Relaxed point defects in Ta2NbTi13N16 (P4/mmm)

Each is one defect in a periodic cell, named by the atoms that it adds and removes. Nearby atoms may have rearranged, and its site needn't be the most stable one. Unless it was free, the lattice is the bulk crystal's, which may come from another functional.

One N vacancy (N31Nb2Ta4Ti26), relaxed in r2SCAN:
63
Lattice="8.5376 0 0 0 8.5376 0 0 0 8.5431" pbc="T T T"
Ta 2.059 0 0
N 4.269 0 0
Ta 6.479 0 0
Ta 0 2.059 0
N 2.164 2.164 0
Ti 4.269 2.16 0
N 6.374 2.164 0
N 0 4.269 0
Ti 2.16 4.269 0
N 4.269 4.269 0
Ti 6.378 4.269 0
N 2.164 6.374 0
Ti 4.269 6.378 0
N 6.374 6.374 0
Ta 0 6.479 0
Nb 0 0 2.04
N 4.269 2.139 2.139
N 2.139 4.269 2.139
Ti 4.269 4.269 2.133
N 6.399 4.269 2.139
N 4.269 6.399 2.139
N 2.183 0 2.161
Ti 4.269 0 2.168
N 6.355 0 2.161
N 0 2.183 2.161
Ti 2.17 2.17 2.182
Ti 6.367 2.17 2.182
Ti 0 4.269 2.168
N 0 6.355 2.161
Ti 2.17 6.367 2.182
Ti 6.367 6.367 2.182
N 0 0 4.272
Ti 2.137 0 4.272
N 4.269 0 4.272
Ti 6.401 0 4.272
Ti 0 2.137 4.272
N 2.137 2.137 4.272
Ti 4.269 2.125 4.272
N 6.401 2.137 4.272
N 0 4.269 4.272
Ti 2.125 4.269 4.272
N 4.269 4.269 4.272
Ti 6.412 4.269 4.272
Ti 0 6.401 4.272
N 2.137 6.401 4.272
Ti 4.269 6.412 4.272
N 6.401 6.401 4.272
N 2.183 0 6.382
Ti 4.269 0 6.375
N 6.355 0 6.382
N 4.269 2.139 6.404
N 0 2.183 6.382
Ti 2.17 2.17 6.361
Ti 6.367 2.17 6.361
Ti 0 4.269 6.375
N 2.139 4.269 6.404
Ti 4.269 4.269 6.41
N 6.399 4.269 6.404
N 0 6.355 6.382
Ti 2.17 6.367 6.361
N 4.269 6.399 6.404
Ti 6.367 6.367 6.361
Nb 0 0 6.503
